Relaxed surfaces of Rh2TiIn (I4/mmm)

Miller indices refer to the conventional cell with roughly a = 4.3 Å, c = 7.0 Å. A slab's termination, or an adsorbate's site, needn't be the most stable one. Unless it was free, the lattice is the bulk crystal's, which may come from another functional.

A (112) slab (7 In, 14 Rh and 7 Ti atoms), relaxed in r2SCAN:
28
Lattice="4.5711 0 0 0 5.9852 0 0 0 28.2729" pbc="T T F"
In 2.312 0 6.997
Rh 0.025 1.454 7.516
Ti 2.337 2.993 7.547
Rh 0.025 4.531 7.516
Ti 0.087 0 9.514
Rh 2.344 1.468 9.569
Rh 2.344 4.517 9.569
In 0.07 2.993 9.672
In 2.604 0 11.865
Rh 0.311 1.488 11.881
Ti 2.593 2.993 11.881
Rh 0.311 4.497 11.881
Ti 0.653 0 14.136
Rh 2.938 1.494 14.136
In 0.653 2.993 14.136
Rh 2.938 4.491 14.136
In 3.272 0 16.408
Rh 0.994 1.488 16.392
Ti 3.284 2.993 16.392
Rh 0.994 4.497 16.392
In 1.235 2.993 18.601
Rh 3.532 1.468 18.703
Rh 3.532 4.517 18.703
Ti 1.218 0 18.759
Ti 3.54 2.993 20.726
Rh 1.28 1.454 20.757
Rh 1.28 4.531 20.757
In 3.565 0 21.276

A (213) slab (14 In, 28 Rh and 14 Ti atoms), relaxed in r2SCAN:
56
Lattice="9.1422 0 0 1.9592 9.2585 0 0 0 24.9367" pbc="T T F"
In 9.544 3.137 7.691
Ti 0.552 0.13 7.767
In 4.994 2.878 7.802
Rh 2.589 1.614 8.009
Rh 7.406 1.587 7.986
Rh 2.704 4.337 8.607
Rh 7.209 4.314 8.618
Ti 4.924 5.643 8.96
Ti 9.531 5.681 9.017
In 4.947 8.584 9.238
Rh 2.573 7.263 9.261
In 9.307 8.592 9.292
Rh 7.145 7.103 9.359
Rh 5.11 0.894 9.875
Rh 0.544 0.903 9.957
Ti 7.383 2.335 10.207
Ti 2.814 2.344 10.271
Rh 4.997 3.779 10.597
Rh 9.586 3.757 10.642
In 2.694 5.204 11.111
In 7.289 5.167 11.133
Rh 4.939 6.687 11.315
Rh 9.549 6.695 11.326
Ti 7.231 8.147 11.606
Ti 2.686 8.147 11.679
Rh 2.892 0.337 11.949
Rh 7.526 0.35 11.947
In 5.226 1.768 12.398
In 0.651 1.825 12.539
Rh 7.493 3.243 12.99
Rh 2.984 3.255 12.988
Ti 5.15 4.704 13.258
Ti 9.747 4.705 13.331
Rh 2.897 6.164 13.622
Rh 7.429 6.156 13.611
In 5.141 7.647 13.826
In 9.689 7.685 13.803
Rh 2.838 9.073 14.34
Rh 7.392 9.094 14.295
Ti 3.063 1.249 14.666
Ti 7.636 1.258 14.729
Rh 5.332 2.69 14.98
Rh 0.766 2.699 15.062
In 7.671 4.259 15.644
Rh 9.833 5.748 15.578
In 2.889 4.268 15.699
Rh 5.263 5.588 15.676
Ti 7.447 7.17 15.92
Ti 2.912 7.208 15.976
Rh 5.132 8.515 16.33
Rh 9.769 8.538 16.318
Rh 3.288 1.979 16.928
Rh 7.613 2.006 16.951
In 0.882 0.715 17.135
In 5.475 0.456 17.245
Ti 5.324 3.463 17.17

A (110) slab (10 In, 20 Rh and 10 Ti atoms), relaxed in r2SCAN:
40
Lattice="5.9852 0 0 0 6.9107 0 0 0 29.6631" pbc="T T F"
Rh 1.496 5.183 7.627
Rh 4.489 5.183 7.627
In 2.993 0.271 8.57
In 0 3.185 8.57
Ti 2.993 3.675 8.94
Ti 0 6.691 8.94
Rh 1.496 1.728 10.28
Rh 4.489 1.728 10.28
Rh 1.496 5.183 10.408
Rh 4.489 5.183 10.408
Ti 2.993 0.006 11.792
Ti 0 3.45 11.792
In 0 0.046 11.858
In 2.993 3.41 11.858
Rh 1.496 1.728 13.343
Rh 4.489 1.728 13.343
Rh 1.496 5.183 13.332
Rh 4.489 5.183 13.332
Ti 0 0 14.832
In 2.993 0 14.832
In 0 3.455 14.832
Ti 2.993 3.455 14.832
Rh 1.496 1.728 16.332
Rh 4.489 1.728 16.332
Rh 1.496 5.183 16.32
Rh 4.489 5.183 16.32
In 2.993 3.501 17.805
In 0 6.865 17.805
Ti 0 3.461 17.871
Ti 2.993 6.905 17.871
Rh 1.496 1.728 19.255
Rh 4.489 1.728 19.255
Rh 1.496 5.183 19.384
Rh 4.489 5.183 19.384
Ti 0 0.22 20.723
Ti 2.993 3.235 20.723
In 0 3.726 21.093
In 2.993 6.64 21.093
Rh 1.496 1.728 22.037
Rh 4.489 1.728 22.037

A (100) slab (7 In, 14 Rh and 7 Ti atoms), relaxed in r2SCAN:
28
Lattice="4.2322 0 0 0 6.9107 0 0 0 27.3966" pbc="T T F"
In 0 3.455 6.97
Ti 0 0 7.465
Rh 2.116 1.751 7.479
Rh 2.116 5.16 7.479
Rh 0 1.75 9.439
Ti 2.116 3.455 9.357
Rh 0 5.161 9.439
In 2.116 0 9.503
Ti 0 0 11.579
Rh 2.116 1.732 11.593
In 0 3.455 11.563
Rh 2.116 5.179 11.593
In 2.116 0 13.698
Rh 0 1.735 13.698
Ti 2.116 3.455 13.698
Rh 0 5.176 13.698
Ti 0 0 15.818
Rh 2.116 1.732 15.804
In 0 3.455 15.834
Rh 2.116 5.179 15.804
In 2.116 0 17.893
Rh 0 1.75 17.957
Ti 2.116 3.455 18.04
Rh 0 5.161 17.957
Ti 0 0 19.932
Rh 2.116 1.751 19.918
Rh 2.116 5.16 19.918
In 0 3.455 20.426
